Relaxed structures from a DFT study of these cases:
- Hf in place of one Al atom in the top plane of the Al-terminated Al3Ta(110) surface
- Hf in place of one Al atom 1.1 Å below the Al-terminated Al3Ta(110) surface
- Hf in place of one Al atom 4.0 Å below the Al-terminated Al3Ta(110) surface
- Hf in place of one Al atom 5.3 Å below the Al-terminated Al3Ta(110) surface

They can include metastable forms, forms that only their symmetry keeps from distorting, and reference structures, such as a clean host or a free molecule. Many lattices were held, and may come from another functional. Learned potentials proposed many of the starting structures, and made any amorphous part.

A slab (41 Al, 1 Hf and 12 Ta atoms), relaxed in rev-vdW-DF2 with the first 18 atoms held:
54
Lattice="8.5481 0 0 -4.2741 8.1571 0 0 0 24.4" pbc="T T F"
Al 2.137 1.359 5.5
Al 6.411 1.359 5.5
Al -2.137 4.079 5.5
Al 2.137 4.079 5.5
Al -2.137 6.798 5.5
Al 2.137 6.798 5.5
Ta 0 0 6.859
Al 4.274 0 6.859
Al 0 2.719 6.859
Ta 4.274 2.719 6.859
Ta 0 5.438 6.859
Al 4.274 5.438 6.859
Al 2.137 1.359 8.219
Al 6.411 1.359 8.219
Al -2.137 4.079 8.219
Al 2.137 4.079 8.219
Al -2.137 6.798 8.219
Al 2.137 6.798 8.219
Al 0 0 9.583
Ta 4.274 0 9.599
Ta -0.002 2.721 9.61
Al 4.278 2.72 9.591
Al -0.003 5.437 9.59
Ta 4.276 5.436 9.61
Al 2.133 1.362 10.937
Al 6.411 1.359 10.944
Al 2.137 4.078 10.946
Al -2.137 6.798 10.944
Al 2.141 6.795 10.937
Al -2.137 4.078 10.968
Ta 0 0 12.293
Al 4.274 0 12.297
Al -0.013 2.721 12.326
Ta 4.268 2.722 12.312
Ta 0.006 5.436 12.312
Al 4.287 5.436 12.326
Al 2.124 1.364 13.626
Al 2.137 4.079 13.646
Al 2.15 6.793 13.626
Al 6.408 1.354 13.656
Al -2.137 4.079 13.73
Al -2.135 6.804 13.655
Ta 4.274 0 14.986
Ta -0.021 2.742 15.042
Ta 4.295 5.415 15.042
Al 0 0 15.195
Al 4.31 2.695 15.199
Al -0.037 5.463 15.199
Al 6.409 1.303 16.33
Al 2.147 1.366 16.262
Al 2.137 4.079 16.306
Al 2.126 6.792 16.262
Al -2.136 6.854 16.329
Hf -2.137 4.079 16.603

A slab (41 Al, 1 Hf and 12 Ta atoms), relaxed in rev-vdW-DF2 with the first 18 atoms held:
54
Lattice="8.5481 0 0 -4.2741 8.1571 0 0 0 24.4" pbc="T T F"
Al 2.137 1.359 5.5
Al 6.411 1.359 5.5
Al -2.137 4.079 5.5
Al 2.137 4.079 5.5
Al -2.137 6.798 5.5
Al 2.137 6.798 5.5
Ta 0 0 6.859
Al 4.274 0 6.859
Al 0 2.719 6.859
Ta 4.274 2.719 6.859
Ta 0 5.438 6.859
Al 4.274 5.438 6.859
Al 2.137 1.359 8.219
Al 6.411 1.359 8.219
Al -2.137 4.079 8.219
Al 2.137 4.079 8.219
Al -2.137 6.798 8.219
Al 2.137 6.798 8.219
Al 0.001 0 9.565
Ta 4.274 0 9.61
Ta 0 2.724 9.612
Al 4.274 2.716 9.594
Al 0 5.441 9.594
Ta 4.274 5.433 9.612
Al 2.141 1.363 10.943
Al 6.407 1.363 10.943
Al -2.137 4.078 10.948
Al 2.137 4.079 10.948
Al -2.133 6.794 10.943
Al 2.133 6.794 10.943
Ta 0 0 12.223
Al 4.275 0 12.335
Al 0.001 2.735 12.326
Ta 4.274 2.708 12.33
Ta 0 5.45 12.33
Al 4.275 5.422 12.326
Al 2.132 1.384 13.661
Al 6.417 1.384 13.66
Al -2.137 4.079 13.665
Al 2.137 4.079 13.665
Al -2.142 6.774 13.661
Al 2.143 6.773 13.661
Ta 4.274 0 15.033
Hf 0 0 15.109
Ta 0 2.82 15.053
Ta 4.274 5.337 15.053
Al 4.274 2.684 15.316
Al 0 5.473 15.316
Al -2.138 4.079 16.314
Al 2.137 4.079 16.314
Al 2.113 1.375 16.351
Al 6.435 1.376 16.351
Al -2.161 6.782 16.351
Al 2.161 6.781 16.351

A slab (41 Al, 1 Hf and 12 Ta atoms), relaxed in rev-vdW-DF2 with the first 18 atoms held:
54
Lattice="8.5481 0 0 -4.2741 8.1571 0 0 0 24.4" pbc="T T F"
Al 2.137 1.359 5.5
Al 6.411 1.359 5.5
Al -2.137 4.079 5.5
Al 2.137 4.079 5.5
Al -2.137 6.798 5.5
Al 2.137 6.798 5.5
Ta 0 0 6.859
Al 4.274 0 6.859
Al 0 2.719 6.859
Ta 4.274 2.719 6.859
Ta 0 5.438 6.859
Al 4.274 5.438 6.859
Al 2.137 1.359 8.219
Al 6.411 1.359 8.219
Al -2.137 4.079 8.219
Al 2.137 4.079 8.219
Al -2.137 6.798 8.219
Al 2.137 6.798 8.219
Ta 4.274 5.438 9.547
Al 0 0.009 9.596
Ta 0 2.732 9.623
Al 4.274 2.71 9.596
Al 0 5.438 9.601
Ta 0 8.143 9.623
Al 2.137 1.359 10.956
Al 6.411 1.359 10.956
Al 2.154 4.06 10.953
Al 6.395 4.061 10.953
Al -2.154 6.815 10.953
Al 2.154 6.815 10.953
Ta 0 0.095 12.328
Ta 4.274 2.622 12.328
Al 0.001 2.747 12.343
Ta 0 5.437 12.344
Al 0 8.128 12.342
Hf 4.274 5.437 12.396
Al 2.137 1.358 13.676
Al 6.411 1.358 13.676
Al 2.156 4.054 13.733
Al 6.392 4.054 13.733
Al -2.156 6.82 13.733
Al 2.156 6.82 13.733
Ta 0 2.719 15.058
Ta 0 8.154 15.058
Al 0 5.437 15.248
Ta 4.274 5.437 15.245
Al 0 0.004 15.289
Al 4.274 2.712 15.289
Al 2.137 1.358 16.335
Al 6.411 1.358 16.335
Al -2.114 4.065 16.392
Al 2.113 4.065 16.392
Al -2.114 6.808 16.392
Al 2.113 6.808 16.392

A slab (41 Al, 1 Hf and 12 Ta atoms), relaxed in rev-vdW-DF2 with the first 18 atoms held:
54
Lattice="8.5481 0 0 -4.2741 8.1571 0 0 0 24.4" pbc="T T F"
Al 2.137 1.359 5.5
Al 6.411 1.359 5.5
Al -2.137 4.079 5.5
Al 2.137 4.079 5.5
Al -2.137 6.798 5.5
Al 2.137 6.798 5.5
Ta 0 0 6.859
Al 4.274 0 6.859
Al 0 2.719 6.859
Ta 4.274 2.719 6.859
Ta 0 5.438 6.859
Al 4.274 5.438 6.859
Al 2.137 1.359 8.219
Al 6.411 1.359 8.219
Al -2.137 4.079 8.219
Al 2.137 4.079 8.219
Al -2.137 6.798 8.219
Al 2.137 6.798 8.219
Al 0 0 9.601
Ta 4.274 0 9.619
Ta 0.001 2.71 9.625
Al 4.279 2.717 9.606
Al -0.004 5.44 9.607
Ta 4.273 5.447 9.625
Al 2.136 1.291 10.964
Al 6.41 1.374 10.969
Al -2.137 4.079 10.967
Hf 2.137 4.078 11.019
Al -2.136 6.783 10.969
Al 2.137 6.865 10.964
Ta 0 0 12.348
Al 4.275 0 12.351
Al -0.027 2.717 12.363
Ta 4.277 2.709 12.361
Ta -0.003 5.448 12.361
Al 4.301 5.441 12.363
Al 2.115 1.369 13.676
Al 6.4 1.354 13.693
Al -2.137 4.079 13.686
Al -2.126 6.804 13.693
Al 2.159 6.788 13.677
Al 2.137 4.079 13.799
Ta 4.274 0 15.066
Ta -0.019 2.714 15.088
Ta 4.293 5.444 15.087
Al -0.001 0 15.295
Al 4.265 2.722 15.315
Al 0.009 5.436 15.315
Al 2.134 1.365 16.331
Al 6.405 1.353 16.334
Al -2.137 4.079 16.332
Al -2.132 6.805 16.334
Al 2.138 6.793 16.331
Al 2.137 4.079 16.399
